Relaxed structures from a DFT study of interstitial H near the interface of Si3N4 on the polar faces of Al0.25Ga0.75N

They can include metastable forms and reference structures, such as a clean host or a free molecule. Learned potentials proposed many of the starting structures, and made any amorphous part.

A periodic cell (Al20Ga55H22N146Si50, charge +1), relaxed in r2SCAN:
293
Lattice="11.4786 0 0 -0.4415 11.4701 0 -0.3003 -0.2072 23.7841" pbc="T T T"
H 7.262 10.306 0.019
N 10.196 1.199 0.471
N 0.042 6.63 0.54
N 9.173 4.407 0.681
N 6.989 1.978 0.783
N 3.832 2.714 0.833
N 0.75 3.521 0.837
N 6.089 5.026 0.768
N 2.125 8.896 0.835
N 10.561 9.677 0.813
N 4.302 11.08 0.776
N 1.636 0.413 0.939
N 3.101 5.804 0.946
N 8.3 7.367 0.918
N 5.243 8.04 0.909
N 7.465 10.418 1.002
Ga 8.741 2.495 1.235
Al 0.404 1.675 1.345
Ga 10.137 7.855 1.324
Al 9.247 10.963 1.303
Ga 6.535 0.275 1.418
Ga 3.357 0.893 1.431
Ga 5.687 3.187 1.393
Ga 10.951 4.87 1.396
Ga 7.833 5.568 1.444
Al 4.763 6.268 1.448
Ga 1.791 7.047 1.369
Al 0.838 10.184 1.403
Ga 2.579 4.096 1.452
Ga 6.985 8.628 1.541
Ga 3.901 9.329 1.489
N 8.789 2.509 3.249
N 9.225 10.928 3.225
N 0.357 1.747 3.261
N 10.964 4.84 3.31
N 10.098 7.836 3.287
N 0.857 10.069 3.317
N 6.526 0.199 3.368
N 3.489 0.949 3.38
N 5.66 3.317 3.354
N 2.577 4.051 3.401
N 7.824 5.541 3.37
N 4.824 6.324 3.373
N 1.734 7.107 3.369
N 3.895 9.315 3.417
N 6.946 8.606 3.452
Ga 1.682 0.437 3.907
Ga 10.098 1.231 3.924
Ga 6.993 2.007 3.917
Ga 0.806 3.509 3.948
Ga 9.201 4.279 3.943
Al 3.041 5.824 3.915
Ga 10.544 9.64 3.921
Ga 3.902 2.747 3.979
Al 6.085 5.051 3.97
Ga -0.035 6.607 3.98
Ga 8.33 7.336 3.973
Al 5.214 8.073 4.011
Al 2.135 8.851 3.987
Ga 7.453 10.427 3.962
Ga 4.341 11.137 4.024
N 2.996 5.837 5.848
N 1.691 0.448 5.885
N 10.1 1.21 5.88
N 6.98 1.948 5.894
N 3.897 2.741 5.927
N 0.78 3.529 5.905
N 9.254 4.287 5.902
N 6.105 5.036 5.862
N -0.035 6.556 5.935
N 8.329 7.347 5.917
N 5.189 8.122 5.896
N 2.161 8.846 5.893
N 10.531 9.634 5.88
N 7.418 10.444 5.921
N 4.365 11.121 5.98
Al 6.541 0.204 6.518
Ga 0.385 1.726 6.54
Ga 8.759 2.473 6.478
Ga 5.668 3.251 6.527
Ga 2.571 4.04 6.505
Al 10.997 4.794 6.489
Ga 7.871 5.546 6.49
Ga 4.771 6.313 6.512
Al 1.716 7.091 6.478
Ga 10.103 7.861 6.533
Ga 6.974 8.633 6.503
Al 3.888 9.36 6.514
Ga 0.826 10.135 6.538
Ga 9.21 10.902 6.529
Ga 3.45 0.954 6.551
N 6.53 0.208 8.428
N 8.758 2.461 8.424
N 11.024 4.778 8.384
N 7.84 5.517 8.447
N 1.716 7.091 8.373
N 3.913 9.324 8.41
N 3.417 0.992 8.521
N 0.416 1.687 8.52
N 5.633 3.281 8.498
N 2.617 3.994 8.472
N 4.826 6.307 8.484
N 10.081 7.887 8.491
N 6.942 8.609 8.46
N 0.834 10.177 8.518
N 9.21 10.896 8.486
Ga 9.243 4.257 8.909
Ga -0.046 6.59 9.013
Ga 8.293 7.324 9.035
Al 5.21 8.088 9.019
Ga 10.092 1.211 9.094
Ga 6.979 1.989 9.073
Al 3.898 2.744 9.092
Ga 0.856 3.496 9.111
Al 6.111 5.026 9.052
Ga 3.005 5.804 9.06
Ga 2.144 8.852 9.101
Ga 7.425 10.405 9.061
Ga 4.303 11.129 9.055
Al 1.713 0.438 9.158
Ga 10.55 9.674 9.184
N 9.355 4.197 10.853
N -0.046 6.636 10.944
N 5.187 8.096 10.916
N 10.069 1.283 11.045
N 3.899 2.752 10.996
N 6.056 5.011 10.964
H 8.787 5.026 10.977
N 2.895 5.831 11.018
N 8.273 7.354 10.965
N 7.425 10.447 11.032
N 4.257 11.052 11.002
N 1.677 0.435 11.088
N 7.035 1.994 11.052
N 0.848 3.465 11.124
N 2.165 8.804 11.076
N 10.535 9.729 11.209
Ga 11.061 4.849 11.536
Ga 4.649 6.304 11.535
Ga 6.95 8.681 11.547
Ga 6.449 0.186 11.587
Al 0.353 1.688 11.649
Al 8.78 2.537 11.577
Ga 5.651 3.208 11.639
Ga 10.063 7.877 11.61
Al 3.904 9.283 11.604
Ga 3.46 0.957 11.708
Al 1.634 7.085 11.67
Ga 2.611 4.034 11.782
Ga 9.135 11.021 11.758
Ga 7.333 5.972 11.947
Ga 0.924 10.106 11.87
H 0.216 1.505 13.226
H 3.704 1.124 13.283
N 6.095 0.024 13.421
N 8.923 2.962 13.368
N 10.786 5.204 13.443
N 5.062 6.111 13.416
N 6.983 8.251 13.423
N 1.389 7.152 13.545
N 9.998 7.826 13.504
N 2.964 4.308 13.649
N 8.071 5.796 13.624
N 4.052 8.695 13.555
N 5.578 3.15 13.719
N 9.021 0.009 13.801
N 1.567 9.831 13.812
H 6.555 3.384 13.937
H -0.033 4.534 13.889
Si 9.159 4.563 13.943
H 4.249 9.628 13.956
Si -0.21 6.846 14.127
Si 8.423 7.47 14.066
Si 5.479 7.638 14.05
Si 4.565 4.662 14.208
H 0.458 2.652 14.294
Si 2.372 8.348 14.322
H 9.322 10.99 14.358
Si 5.597 1.35 14.456
Si 6.957 11.208 14.491
Si 8.839 1.739 14.565
N 0.559 3.407 14.986
N 7.26 1.405 15.144
Si 2.181 3.917 15.115
Si 0.894 10.61 15.108
N 1.522 0.814 15.368
N 10.669 10.649 15.533
N 9.22 4.314 15.604
N 3.375 2.75 15.692
N 8.475 7.915 15.74
N 4.654 0.473 15.768
N 10.106 1.845 15.752
N 5.692 7.668 15.753
N 6.58 10.189 15.78
N 4.712 4.852 15.933
N -0.387 6.799 15.872
Si 10.635 3.459 16.033
N 2.806 8.051 16.003
Si -0.102 0.809 16.135
Si 3.017 1.191 16.138
H 9.044 5.102 16.213
N 1.952 5.268 16.239
Si 7.029 8.613 16.316
N 1.287 10.032 16.747
Si 4.542 3.356 16.834
Si 9.816 7.603 16.772
Si 4.368 7.938 16.751
Si 5.263 10.877 16.784
H 6.435 2.085 16.932
Si 0.503 5.758 17.012
Si 3.443 5.407 17.052
Si -0.362 10.208 17.159
N 4.241 9.584 17.381
N 11.086 4.213 17.471
Si 2.506 9.174 17.46
N 5.698 2.38 17.577
H 6.816 6.056 17.691
N 2.588 1.368 17.781
N 10.312 8.927 17.808
N -0.146 0.326 17.859
N 9.401 6.441 17.945
N 6.848 0.131 18.031
N 3.493 4.014 18.043
N 4.058 6.711 17.951
N 7.075 8.781 18.018
H 2.037 0.629 18.192
N 0.608 6.754 18.443
H 8.729 2.151 18.537
Si 7.928 6 18.654
Si 7.368 10.374 18.746
Si 2.673 2.743 18.791
Si 10.063 3.893 18.912
Si 5.907 1.29 19.014
N 9.645 2.214 18.973
N 8.357 4.436 19.198
Si 10.57 6.518 19.233
N 2.104 8.857 19.191
Si 10.361 0.693 19.279
N 8.978 10.681 19.362
Si 10.111 9.306 19.512
Si 6.5 8.134 19.584
Si 4.276 6.285 19.68
N 4.976 -0.059 19.809
N 1.304 3.036 19.824
Si 1.606 7.275 19.799
N 10.933 4.983 19.934
N 3.824 2.305 19.965
N 5.425 4.911 20.016
N 2.567 5.866 20.128
N 7.499 6.87 20.104
N 4.891 7.932 20.128
N 6.404 2.485 20.231
N 9.9 7.777 20.176
N 6.639 9.764 20.181
Si 7.112 4.053 20.297
N 2.141 0.328 20.358
Si 1.716 10.073 20.44
Si 1.129 4.66 20.473
N -0.028 9.897 20.465
Si 3.773 0.748 20.649
Si 4.896 3.378 20.612
Si 4.779 9.744 20.663
Si 1.127 1.603 20.908
N 10.987 0.944 20.995
H -0.386 10.712 20.98
Si 8.695 7.38 21.33
N 0.706 7.372 21.416
H 0.167 8.238 21.379
N 3.135 9.884 21.532
Si 7.259 10.103 21.78
N 8.364 0.292 22.012
N 7.347 4.329 22.036
N 0.777 4.833 22.186
N 9.547 6.034 22.218
N 8.207 8.755 22.18
H 7.56 0.84 22.341
N 4.071 0.948 22.328
N 4.504 3.653 22.266
N 5.528 10.154 22.266
Si 9.805 1.262 22.373
N 1.667 2.3 22.395
N 10.107 3.041 22.378
H 5.469 6.147 22.397
Si -0.162 6.245 22.503
Si 8.957 4.409 22.69
Si 5.762 4.756 22.798
Si 4.046 10.833 22.812
Si 3.421 2.417 22.897
Si 0.369 3.353 22.897
H 1.902 8.668 23.597
H 10.207 9.446 23.573
H 7.939 7.316 23.691
H 4.973 7.89 23.672

A periodic cell (Al20Ga55H22N146Si50, charge +1), relaxed in r2SCAN:
293
Lattice="11.4786 0 0 -0.4415 11.4701 0 -0.3003 -0.2072 23.7841" pbc="T T T"
H 7.284 10.309 0.019
N 10.199 1.199 0.472
N 0.044 6.631 0.539
N 9.176 4.408 0.679
N 6.993 1.98 0.78
N 3.835 2.715 0.833
N 0.751 3.522 0.837
N 6.092 5.027 0.765
N 2.131 8.897 0.835
N 10.566 9.68 0.816
N 4.305 11.081 0.776
N 1.64 0.415 0.942
N 3.106 5.806 0.948
N 8.308 7.371 0.918
N 5.25 8.043 0.906
N 7.473 10.421 1.005
Ga 8.745 2.496 1.234
Al 0.408 1.677 1.346
Ga 10.144 7.857 1.327
Al 9.254 10.967 1.307
Ga 6.54 0.277 1.415
Ga 3.363 0.894 1.432
Ga 5.691 3.189 1.391
Ga 2.582 4.096 1.448
Ga 10.953 4.873 1.395
Ga 7.838 5.572 1.44
Al 4.77 6.27 1.444
Ga 1.794 7.049 1.366
Al 0.844 10.186 1.404
Ga 6.992 8.631 1.54
Ga 3.907 9.33 1.488
N 8.796 2.512 3.247
N 9.235 10.934 3.229
N 0.363 1.75 3.264
N 10.971 4.843 3.31
N 10.11 7.84 3.291
N 0.866 10.073 3.318
N 6.534 0.204 3.366
N 3.498 0.952 3.38
N 5.67 3.32 3.353
N 2.584 4.052 3.396
N 7.832 5.548 3.365
N 4.835 6.328 3.368
N 1.742 7.11 3.369
N 3.905 9.318 3.415
N 6.957 8.611 3.451
Ga 1.691 0.442 3.905
Ga 10.103 1.239 3.931
Ga 7.003 2.011 3.919
Ga 0.814 3.512 3.948
Ga 9.206 4.283 3.938
Al 3.053 5.824 3.906
Ga 10.554 9.646 3.922
Ga 3.911 2.751 3.977
Al 6.097 5.055 3.967
Ga -0.025 6.606 3.982
Ga 8.34 7.341 3.971
Al 5.224 8.076 4.007
Al 2.146 8.855 3.983
Ga 7.462 10.433 3.96
Ga 4.352 11.141 4.023
N 3.016 5.835 5.836
N 1.705 0.453 5.884
N 10.105 1.223 5.89
N 6.996 1.954 5.896
N 3.908 2.747 5.923
N 0.791 3.531 5.905
N 9.257 4.296 5.892
N 6.122 5.041 5.857
N -0.018 6.55 5.945
N 8.349 7.36 5.917
N 5.203 8.127 5.892
N 2.176 8.851 5.888
N 10.545 9.646 5.883
N 7.431 10.453 5.919
N 4.38 11.126 5.98
Al 6.556 0.212 6.521
Ga 3.465 0.961 6.548
Ga 0.397 1.728 6.539
Ga 8.767 2.496 6.498
Ga 5.681 3.257 6.522
Ga 2.582 4.045 6.505
Al 10.992 4.779 6.489
Ga 7.887 5.557 6.491
Ga 4.787 6.315 6.505
Al 1.746 7.091 6.461
Ga 10.127 7.869 6.524
Ga 6.986 8.643 6.496
Al 3.903 9.365 6.512
Ga 0.844 10.141 6.533
Ga 9.218 10.914 6.531
N 6.546 0.214 8.432
N 8.765 2.503 8.446
N 11.007 4.749 8.384
N 7.849 5.564 8.441
N 1.766 7.088 8.354
N 3.93 9.327 8.407
N 3.435 0.999 8.518
N 0.43 1.682 8.517
N 5.647 3.287 8.486
N 2.626 3.999 8.474
N 4.846 6.312 8.47
N 10.142 7.891 8.495
N 6.96 8.625 8.453
N 0.858 10.182 8.518
N 9.22 10.909 8.493
Ga 0.013 6.549 8.912
Ga 9.215 4.308 9.012
Al 6.126 5.033 9.043
Ga 8.335 7.37 9.006
Al 5.228 8.088 9.012
Ga 10.097 1.239 9.087
Ga 6.989 1.998 9.081
Al 3.917 2.753 9.09
Ga 0.865 3.489 9.11
Ga 3.047 5.802 9.076
Ga 2.164 8.85 9.097
Ga 7.434 10.412 9.078
Ga 4.318 11.132 9.053
Al 1.735 0.445 9.155
Ga 10.574 9.694 9.164
N 9.21 4.333 10.945
N 6.155 5.012 10.943
N 0.13 6.437 10.855
N 8.335 7.426 10.938
N 5.189 8.085 10.906
N 10.072 1.345 11.034
N 3.926 2.763 10.993
N 2.984 5.827 11.029
H 10.711 6.869 11.044
N 4.264 11.045 10.999
N 1.709 0.439 11.082
N 7.045 1.985 11.058
N 0.863 3.432 11.125
N 2.166 8.794 11.074
N 7.43 10.421 11.054
N 10.562 9.874 11.216
Ga 11.004 4.723 11.55
Ga 6.452 0.182 11.591
Al 0.372 1.669 11.648
Al 8.777 2.604 11.568
Ga 5.683 3.237 11.632
Ga 7.877 5.633 11.59
Ga 4.795 6.264 11.555
Ga 6.908 8.622 11.571
Al 3.914 9.271 11.599
Ga 3.489 0.973 11.703
Al 1.719 7.058 11.688
Ga 2.63 4.04 11.78
Ga 9.76 8.325 11.809
Ga 9.083 11.147 11.775
Ga 0.98 10.134 11.888
H 0.213 1.449 13.221
H 3.711 1.128 13.282
N 6.088 0.02 13.422
N 8.944 2.953 13.377
N 10.786 5.213 13.437
N 8.059 5.762 13.505
N 4.996 6.115 13.453
N 1.373 7.169 13.535
N 6.959 8.274 13.452
N 4.04 8.702 13.55
N 9.948 7.83 13.552
N 5.57 3.151 13.724
N 2.945 4.283 13.652
N 9.014 0.014 13.801
N 1.559 9.841 13.815
H -0.029 4.557 13.899
Si 9.143 4.566 13.938
H 4.245 9.636 13.945
H 6.54 3.403 13.951
Si -0.22 6.844 14.117
Si 8.336 7.385 14.058
Si 5.459 7.624 14.052
Si 4.546 4.66 14.215
H 0.434 2.649 14.292
Si 2.369 8.356 14.323
H 9.32 10.994 14.353
Si 5.592 1.353 14.453
Si 6.946 11.199 14.493
Si 8.83 1.74 14.572
N 0.537 3.404 14.982
N 7.252 1.399 15.145
Si 2.164 3.903 15.115
Si 0.879 10.615 15.112
N 1.51 0.816 15.377
N 10.652 10.654 15.527
N 9.199 4.324 15.601
N 3.36 2.743 15.701
N 8.431 7.84 15.739
N 4.647 0.47 15.767
N 10.089 1.844 15.767
N 5.666 7.665 15.757
N 6.578 10.184 15.788
N 4.698 4.842 15.943
N -0.401 6.792 15.861
Si 10.613 3.461 16.03
N 2.788 8.051 16.002
Si -0.115 0.811 16.144
Si 3.01 1.184 16.144
H 9.025 5.106 16.219
N 1.938 5.261 16.235
Si 7.01 8.596 16.312
N 1.264 10.023 16.744
Si 4.527 3.35 16.84
Si 9.791 7.582 16.761
Si 4.349 7.934 16.754
Si 5.255 10.872 16.784
H 6.421 2.08 16.935
Si 0.491 5.754 17.007
Si 3.429 5.398 17.053
Si -0.387 10.199 17.151
N 4.225 9.583 17.381
N 11.072 4.211 17.468
Si 2.489 9.174 17.458
N 5.684 2.373 17.583
H 6.805 6.047 17.694
N 2.581 1.356 17.788
N 10.279 8.918 17.792
N -0.16 0.316 17.861
N 9.392 6.427 17.946
N 6.839 0.126 18.033
N 3.476 4.008 18.049
N 4.036 6.707 17.952
N 7.063 8.774 18.016
H 2.028 0.618 18.197
N 0.596 6.753 18.437
H 8.728 2.143 18.528
Si 7.918 5.991 18.655
Si 7.357 10.366 18.743
Si 2.66 2.735 18.796
Si 10.056 3.887 18.913
Si 5.9 1.282 19.015
N 9.638 2.208 18.978
N 8.349 4.427 19.199
Si 10.562 6.512 19.231
N 2.094 8.853 19.189
Si 10.351 0.686 19.282
N 8.966 10.674 19.362
Si 10.098 9.298 19.502
Si 6.491 8.127 19.582
Si 4.264 6.279 19.678
N 4.968 -0.064 19.811
N 1.29 3.028 19.825
Si 1.597 7.27 19.795
N 10.926 4.979 19.933
N 3.809 2.303 19.973
N 5.416 4.906 20.015
N 2.555 5.861 20.128
N 7.491 6.864 20.105
N 4.882 7.925 20.127
N 6.393 2.478 20.233
N 9.892 7.771 20.172
N 6.63 9.757 20.18
Si 7.105 4.044 20.298
N 2.132 0.322 20.363
Si 1.707 10.067 20.439
Si 1.121 4.655 20.473
N -0.039 9.891 20.451
Si 4.887 3.374 20.612
Si 3.765 0.743 20.652
Si 4.771 9.738 20.662
Si 1.118 1.597 20.911
N 10.979 0.936 20.998
H -0.399 10.704 20.969
Si 8.689 7.376 21.328
N 0.698 7.371 21.412
H 0.156 8.235 21.373
N 3.127 9.879 21.533
Si 7.253 10.098 21.777
N 8.359 0.287 22.015
N 7.344 4.324 22.035
N 0.771 4.831 22.185
N 9.544 6.032 22.218
N 8.201 8.75 22.179
H 7.555 0.835 22.344
N 4.065 0.944 22.33
N 4.501 3.651 22.267
N 5.522 10.148 22.265
Si 9.8 1.258 22.374
N 1.662 2.297 22.396
N 10.104 3.038 22.377
H 5.468 6.144 22.394
Si -0.166 6.244 22.502
Si 8.955 4.406 22.688
Si 5.761 4.754 22.796
Si 4.042 10.83 22.812
Si 3.419 2.415 22.897
Si 0.366 3.351 22.897
H 1.907 8.671 23.597
H 10.212 9.448 23.575
H 7.95 7.324 23.691
H 4.982 7.896 23.669

A periodic cell (Al20Ga55H22N146Si50, net moment 1 μB), relaxed in r2SCAN:
293
Lattice="11.4786 0 0 -0.4415 11.4701 0 -0.3003 -0.2072 23.7841" pbc="T T T"
H 7.266 10.314 0.012
N 10.202 1.197 0.461
N 0.047 6.632 0.53
N 9.176 4.408 0.671
N 6.991 1.979 0.767
N 3.833 2.715 0.828
N 0.752 3.52 0.83
N 6.093 5.026 0.761
N 2.129 8.898 0.826
N 10.566 9.68 0.807
N 4.306 11.08 0.77
N 1.639 0.415 0.93
N 3.105 5.804 0.933
N 8.306 7.37 0.911
N 5.246 8.041 0.898
N 7.469 10.422 0.995
Ga 8.743 2.495 1.233
Al 0.407 1.676 1.343
Ga 10.144 7.856 1.321
Al 9.252 10.967 1.298
Ga 6.539 0.279 1.415
Ga 3.361 0.893 1.429
Ga 5.691 3.186 1.389
Ga 2.58 4.098 1.448
Ga 10.953 4.872 1.391
Ga 7.839 5.571 1.438
Al 4.766 6.268 1.44
Ga 1.796 7.049 1.362
Al 0.843 10.187 1.398
Ga 6.989 8.631 1.534
Ga 3.904 9.329 1.484
N 8.792 2.512 3.241
N 9.231 10.936 3.217
N 0.362 1.752 3.259
N 5.664 3.318 3.347
N 10.97 4.842 3.302
N 10.107 7.84 3.283
N 0.866 10.073 3.31
N 6.53 0.206 3.362
N 3.494 0.953 3.375
N 2.579 4.055 3.396
N 7.827 5.545 3.362
N 4.827 6.327 3.362
N 1.742 7.111 3.36
N 6.95 8.612 3.443
N 3.9 9.319 3.409
Ga 1.687 0.443 3.908
Ga 10.101 1.24 3.927
Ga 7.002 2.012 3.922
Ga 9.208 4.281 3.937
Al 3.045 5.827 3.913
Ga 10.551 9.649 3.915
Ga 3.905 2.752 3.977
Ga 0.808 3.514 3.956
Al 6.088 5.053 3.96
Ga -0.026 6.605 3.975
Ga 8.336 7.341 3.964
Al 5.217 8.077 4.001
Al 2.141 8.854 3.983
Ga 7.461 10.435 3.956
Ga 4.347 11.142 4.023
N 6.106 5.038 5.849
N 3.005 5.841 5.842
N 1.701 0.458 5.883
N 10.104 1.222 5.884
N 6.992 1.956 5.897
N 3.9 2.748 5.923
N 0.782 3.539 5.914
N 9.262 4.292 5.892
N -0.018 6.551 5.929
N 8.338 7.354 5.91
N 5.191 8.129 5.883
N 2.17 8.849 5.888
N 10.544 9.649 5.871
N 7.426 10.455 5.913
N 4.374 11.127 5.978
Al 6.551 0.212 6.52
Ga 0.391 1.732 6.548
Ga 8.769 2.49 6.501
Ga 5.672 3.253 6.523
Ga 2.574 4.048 6.513
Al 10.992 4.798 6.509
Ga 7.877 5.539 6.462
Ga 4.777 6.319 6.504
Al 1.73 7.093 6.48
Ga 10.13 7.868 6.503
Ga 6.974 8.646 6.481
Al 3.896 9.366 6.514
Ga 0.84 10.145 6.537
Ga 9.218 10.913 6.531
Ga 3.458 0.962 6.554
N 6.54 0.215 8.43
N 11.002 4.788 8.412
N 7.827 5.521 8.416
N 1.736 7.096 8.375
N 6.95 8.615 8.441
N 3.929 9.33 8.41
N 3.43 1.003 8.524
N 0.426 1.695 8.526
N 8.766 2.495 8.451
N 5.634 3.283 8.489
N 2.619 4.006 8.48
N 4.833 6.318 8.471
N 10.112 7.894 8.456
N 0.859 10.193 8.517
N 9.217 10.908 8.49
Ga 8.315 7.312 8.876
Ga 9.217 4.296 9.008
Al 6.102 5.03 9.03
Ga -0.025 6.598 9.012
Al 5.222 8.091 9.019
Ga 10.097 1.228 9.105
Ga 6.987 1.999 9.081
Al 3.904 2.757 9.096
Ga 0.852 3.51 9.123
Ga 3.027 5.812 9.081
Ga 2.159 8.857 9.108
Ga 7.43 10.412 9.069
Ga 4.314 11.136 9.059
Al 1.728 0.456 9.165
Ga 10.576 9.688 9.172
H 8.596 8.494 10.559
N 9.203 4.344 10.942
N 6.141 5.032 10.93
N 0.023 6.63 10.946
N 8.401 7.532 10.879
N 5.192 8.093 10.917
N 3.917 2.777 11.001
N 2.979 5.838 11.035
N 4.27 11.057 11.008
N 1.708 0.469 11.1
N 10.076 1.303 11.053
N 7.05 1.996 11.06
N 0.829 3.494 11.129
N 2.185 8.809 11.083
N 7.435 10.411 11.05
N 10.581 9.759 11.209
Ga 10.993 4.863 11.525
Ga 6.471 0.187 11.588
Al 8.797 2.585 11.573
Ga 5.678 3.238 11.632
Ga 7.851 5.575 11.586
Ga 4.779 6.278 11.562
Ga 6.87 8.662 11.637
Al 3.914 9.285 11.613
Ga 3.494 0.984 11.707
Al 0.361 1.71 11.655
Al 1.703 7.07 11.682
Ga 10.259 7.911 11.668
Ga 2.61 4.057 11.783
Ga 9.148 11.034 11.783
Ga 0.963 10.139 11.877
H 0.236 1.535 13.234
H 3.803 1.159 13.299
N 6.098 0.002 13.419
N 8.941 2.962 13.38
N 10.813 5.208 13.453
N 8.112 5.803 13.455
N 5.018 6.107 13.456
N 10.021 7.826 13.524
N 6.977 8.276 13.47
N 1.408 7.158 13.555
N 4.067 8.694 13.566
N 5.574 3.155 13.716
N 2.95 4.282 13.659
N 9.012 0.021 13.829
N 1.594 9.841 13.828
H -0.002 4.534 13.874
Si 9.168 4.579 13.924
H 6.544 3.391 13.95
Si 8.414 7.438 14.011
H 4.275 9.627 13.962
Si -0.188 6.836 14.143
Si 5.481 7.611 14.067
Si 4.554 4.654 14.213
H 0.441 2.655 14.294
Si 2.392 8.354 14.33
Si 5.564 1.339 14.428
H 9.316 10.997 14.373
Si 6.95 11.208 14.501
Si 8.822 1.74 14.571
N 0.548 3.395 15.004
N 7.234 1.408 15.138
Si 2.172 3.9 15.123
Si 0.896 10.611 15.114
N 1.517 0.815 15.374
N 10.668 10.653 15.533
N 9.201 4.343 15.592
N 3.372 2.737 15.703
N 8.469 7.863 15.715
N 4.644 0.454 15.768
N 10.084 1.85 15.771
N 5.69 7.654 15.77
N 6.581 10.181 15.789
N 4.71 4.837 15.943
N -0.376 6.793 15.882
Si 10.612 3.467 16.027
N 2.808 8.047 16.016
Si -0.11 0.816 16.135
Si 3.016 1.178 16.144
H 9.043 5.131 16.207
N 1.951 5.254 16.249
Si 7.036 8.597 16.302
Si 4.54 3.344 16.837
Si 9.81 7.59 16.758
Si 4.37 7.931 16.764
N 1.284 10.031 16.755
Si 5.261 10.866 16.783
H 6.418 2.06 16.916
Si 0.504 5.749 17.018
Si 3.446 5.395 17.055
Si -0.368 10.207 17.155
N 4.244 9.577 17.395
N 11.068 4.213 17.469
Si 2.505 9.17 17.46
N 5.696 2.363 17.576
H 6.814 6.049 17.69
N 2.588 1.356 17.789
N 10.302 8.922 17.796
N -0.151 0.324 17.858
N 9.399 6.438 17.944
N 6.853 0.124 18.03
N 4.057 6.7 17.957
N 7.088 8.77 18.011
N 3.494 4.004 18.05
H 2.031 0.62 18.197
N 0.608 6.747 18.447
H 8.739 2.142 18.505
Si 7.927 5.995 18.65
Si 7.372 10.364 18.738
Si 2.67 2.735 18.792
Si 10.058 3.887 18.911
Si 5.915 1.28 19.009
N 9.637 2.208 18.978
N 8.353 4.43 19.193
Si 10.569 6.513 19.231
N 2.106 8.85 19.192
Si 10.359 0.689 19.278
N 8.978 10.674 19.36
Si 10.11 9.3 19.502
Si 6.503 8.128 19.577
Si 4.276 6.278 19.681
N 4.978 -0.06 19.806
N 1.294 3.03 19.817
Si 1.607 7.269 19.8
N 10.928 4.978 19.933
N 3.81 2.305 19.977
N 5.426 4.905 20.014
N 2.567 5.86 20.13
N 7.499 6.864 20.102
N 4.894 7.925 20.126
N 6.4 2.48 20.227
N 9.901 7.773 20.172
N 6.639 9.757 20.173
Si 7.11 4.047 20.293
N 2.141 0.321 20.36
Si 1.717 10.066 20.437
Si 1.125 4.654 20.47
N -0.028 9.891 20.455
Si 3.773 0.744 20.649
Si 4.894 3.373 20.61
Si 4.781 9.741 20.657
Si 1.126 1.598 20.904
N 10.988 0.938 20.99
H -0.387 10.708 20.968
Si 8.696 7.376 21.325
N 0.708 7.37 21.413
H 0.167 8.234 21.374
N 3.138 9.88 21.528
Si 7.261 10.1 21.772
N 8.366 0.288 22.006
N 7.349 4.324 22.029
N 0.776 4.83 22.18
N 9.548 6.031 22.212
N 8.207 8.752 22.172
H 7.563 0.834 22.342
N 4.072 0.945 22.326
N 4.508 3.651 22.264
N 5.53 10.152 22.258
Si 9.809 1.256 22.372
N 1.669 2.299 22.388
N 10.109 3.038 22.369
H 5.475 6.142 22.389
Si -0.16 6.244 22.5
Si 8.959 4.406 22.684
Si 5.766 4.752 22.794
Si 4.049 10.831 22.809
Si 3.422 2.415 22.893
Si 0.37 3.35 22.893
H 1.905 8.67 23.588
H 10.215 9.449 23.566
H 7.946 7.32 23.684
H 4.976 7.892 23.662
